Relaxed structures: CdSe/ZnS0.0625Te0.9375 on GaSb(001)

Each layer is strained to the substrate's lattice, and an alloy is one quasirandom cell.

A superlattice of the two layers (Cd24S2Se24Te22Zn24), relaxed in r2SCAN:
96
Lattice="8.6394 0 0 0 8.6394 0 0 0 36.2607" pbc="T T T"
Cd 0.036 4.32 0.721
Cd 4.284 4.32 0.721
Cd 4.322 0 0.788
Cd 8.638 0 0.788
Se 6.48 4.32 2.233
Se 2.16 0 2.324
Se 6.48 0 2.318
Se 2.16 4.32 2.307
Cd 2.16 2.163 3.849
Cd 6.48 2.182 3.823
Cd 2.16 6.476 3.849
Cd 6.48 6.457 3.823
Se 4.327 2.166 5.369
Se 8.632 2.166 5.369
Se 4.327 6.474 5.369
Se 8.632 6.474 5.369
Cd 4.322 0 6.901
Cd 8.638 0 6.901
Cd 0 4.32 6.91
Cd 4.319 4.32 6.91
Se 2.16 0 8.441
Se 6.48 0 8.438
Se 2.16 4.32 8.445
Se 6.48 4.32 8.44
Cd 2.16 2.161 9.985
Cd 6.48 2.16 9.974
Cd 2.16 6.478 9.985
Cd 6.48 6.479 9.974
Se 4.326 2.168 11.516
Se 8.633 2.168 11.516
Se 4.326 6.472 11.516
Se 8.633 6.472 11.516
Cd 4.328 0 13.04
Cd 8.631 0 13.04
Cd 4.345 4.32 13.069
Cd 8.615 4.32 13.069
Se 2.16 0 14.552
Se 6.48 0 14.585
Se 2.16 4.32 14.567
Se 6.48 4.32 14.659
Cd 2.16 2.156 16.087
Cd 2.16 6.484 16.087
Cd 6.48 2.123 16.17
Cd 6.48 6.517 16.17
Se 0.04 2.123 17.675
Se 4.279 2.123 17.675
Se 0.04 6.517 17.675
Se 4.279 6.517 17.675
Zn 0.029 4.32 18.875
Zn 4.291 4.32 18.875
Zn 0.161 0 19.016
Zn 4.158 0 19.016
Te 6.48 0 20.339
Te 6.48 4.32 20.338
S 2.16 0 20.356
Te 2.16 4.32 20.387
Zn 2.16 1.989 21.719
Zn 2.16 6.651 21.719
Zn 6.48 2.155 21.833
Zn 6.48 6.485 21.833
Te 0.026 2.134 23.293
Te 4.294 2.134 23.293
Te 0.026 6.505 23.293
Te 4.294 6.505 23.293
Zn 4.33 0 24.831
Zn 8.63 0 24.831
Zn 0.022 4.32 24.791
Zn 4.298 4.32 24.791
Te 2.16 0 26.323
Te 6.48 0 26.343
Te 2.16 4.32 26.325
Te 6.48 4.32 26.326
Zn 2.16 2.159 27.828
Zn 2.16 6.481 27.828
Zn 6.48 2.149 27.871
Zn 6.48 6.491 27.871
Te 0.026 2.132 29.365
Te 4.293 2.132 29.365
Te 0.026 6.507 29.365
Te 4.293 6.508 29.365
Zn 0.019 4.32 30.82
Zn 4.3 4.32 30.82
Zn 0.16 0 30.945
Zn 4.16 0 30.945
S 2.16 0 32.296
Te 6.48 0 32.294
Te 2.16 4.32 32.332
Te 6.48 4.32 32.307
Zn 2.16 1.983 33.668
Zn 2.16 6.657 33.668
Zn 6.48 2.151 33.805
Zn 6.48 6.489 33.805
Te 0.037 2.126 35.238
Te 4.283 2.126 35.238
Te 0.037 6.513 35.238
Te 4.283 6.513 35.238
